Relaxed crystal structures

PtS (P42/m), relaxed in HSE06:
{"group": "P4_2/m", "cell": {"a": 6.432, "c": 6.598}, "sites": [["Pt", "2c", 0, 0.5, 0], ["Pt", "2e", 0, 0, 0.25], ["Pt", "4j", 0.4699, 0.255, 0], ["S", "8k", 0.1936, 0.3073, 0.2265]]}

PtS (P42/mmc), relaxed in HSE06:
{"group": "P4_2/mmc", "cell": {"a": 3.506, "c": 6.059}, "sites": [["Pt", "2c", 0, 0.5, 0], ["S", "2e", 0, 0, 0.25]]}

PdPtS2 (P42/m), relaxed in HSE06:
{"group": "P4_2/m", "cell": {"a": 6.444, "c": 6.59}, "sites": [["Pd", "2c", 0, 0.5, 0], ["Pd", "2e", 0, 0, 0.25], ["Pt", "4j", 0.4692, 0.2572, 0], ["S", "8k", 0.1956, 0.3079, 0.2275]]}

PdPt3S4 (P42/m), relaxed in HSE06:
{"group": "P4_2/m", "cell": {"a": 6.424, "c": 6.594}, "sites": [["Pd", "2c", 0, 0.5, 0], ["Pt", "2e", 0, 0, 0.25], ["Pt", "4j", 0.4708, 0.2557, 0], ["S", "8k", 0.1951, 0.306, 0.2274]]}

PtS2 (Fd-3m), relaxed in HSE06:
{"group": "Fd-3m", "origin": 2, "cell": {"a": 9.981}, "sites": [["Pt", "16d", 0.5, 0.5, 0.5], ["S", "32e", 0.2625, 0.2625, 0.2625]]}

PdPtS2 (I4122), relaxed in HSE06:
{"group": "I4_122", "cell": {"a": 4.962, "c": 12.16}, "sites": [["Pd", "4a", 0, 0, 0], ["Pt", "4b", 0, 0, 0.5], ["S", "8f", 0.2513, 0.25, 0.125]]}

PdPt7S8 (P-4), relaxed in HSE06:
{"group": "P-4", "cell": {"a": 6.441, "c": 6.596}, "sites": [["Pd", "1a", 0, 0, 0], ["Pt", "1b", 0, 0, 0.5], ["Pt", "2g", 0, 0.5, 0.7499], ["Pt", "4h", 0.4691, 0.2558, 0.7501], ["S", "4h", 0.1945, 0.3092, 0.9764], ["S", "4h", 0.1932, 0.3074, 0.5232]]}
